Relaxed structures: InAs/Al0.1875Ga0.8125Sb on AlSb(001)

Each layer is strained to the substrate's lattice, and an alloy is one quasirandom cell.

A superlattice of the two layers (Al4As24Ga20In24Sb24), relaxed in r2SCAN:
96
Lattice="8.7186 0 0 0 8.7186 0 0 0 36.245" pbc="T T T"
In 0 0 0.738
In 4.359 0 0.739
In 0 4.359 0.739
In 4.359 4.359 0.744
As 2.179 0 2.242
As 6.539 0 2.242
As 2.178 4.359 2.244
As 6.54 4.359 2.244
In 2.179 2.179 3.748
In 6.539 2.179 3.748
In 2.179 6.539 3.748
In 6.539 6.539 3.748
As 0 2.179 5.247
As 4.359 2.18 5.246
As 0 6.539 5.247
As 4.359 6.539 5.246
In 0 0 6.748
In 4.359 0 6.747
In 0 4.359 6.747
In 4.359 4.359 6.746
As 2.18 0 8.246
As 6.539 0 8.246
As 2.18 4.359 8.246
As 6.539 4.359 8.246
In 2.18 2.18 9.746
In 6.539 2.18 9.746
In 2.18 6.539 9.746
In 6.539 6.539 9.746
As 0 2.18 11.245
As 4.359 2.179 11.246
As 0 6.539 11.245
As 4.359 6.539 11.246
In 0 0 12.746
In 4.359 0 12.747
In 0 4.359 12.745
In 4.359 4.359 12.745
As 2.179 0 14.247
As 6.54 0 14.247
As 2.18 4.359 14.245
As 6.539 4.359 14.245
In 2.18 2.182 15.745
In 6.538 2.182 15.745
In 2.18 6.537 15.745
In 6.538 6.537 15.745
As 0 2.184 17.264
As 4.359 2.179 17.26
As 0 6.535 17.264
As 4.359 6.54 17.26
Al 0 0 18.53
Ga 4.359 0 18.564
Ga 0 4.359 18.568
Ga 4.359 4.359 18.557
Sb 2.18 0 20.066
Sb 6.539 0 20.066
Sb 2.185 4.359 20.072
Sb 6.534 4.359 20.072
Ga 2.186 2.177 21.58
Ga 6.533 2.177 21.58
Ga 2.186 6.541 21.58
Ga 6.533 6.541 21.58
Sb 0 2.179 23.091
Sb 4.359 2.18 23.107
Sb 0 6.539 23.091
Sb 4.359 6.538 23.107
Al 0 0 24.622
Ga 4.359 0 24.627
Al 0 4.359 24.621
Ga 4.359 4.359 24.624
Sb 2.19 4.359 26.147
Sb 6.529 4.359 26.147
Sb 2.188 0 26.152
Sb 6.531 0 26.152
Ga 2.188 2.183 27.669
Ga 6.531 2.183 27.669
Ga 2.188 6.536 27.669
Ga 6.531 6.536 27.669
Sb 0 2.188 29.177
Sb 4.359 2.18 29.195
Sb 0 6.53 29.177
Sb 4.359 6.539 29.195
Al 0 0 30.703
Ga 4.359 0 30.713
Ga 0 4.359 30.704
Ga 4.359 4.359 30.711
Sb 2.186 0 32.23
Sb 6.533 0 32.23
Sb 2.179 4.359 32.224
Sb 6.54 4.359 32.224
Ga 2.182 2.181 33.747
Ga 6.537 2.181 33.747
Ga 2.182 6.537 33.747
Ga 6.537 6.537 33.747
Sb 0 2.18 35.246
Sb 4.359 2.183 35.249
Sb 0 6.539 35.246
Sb 4.359 6.536 35.249
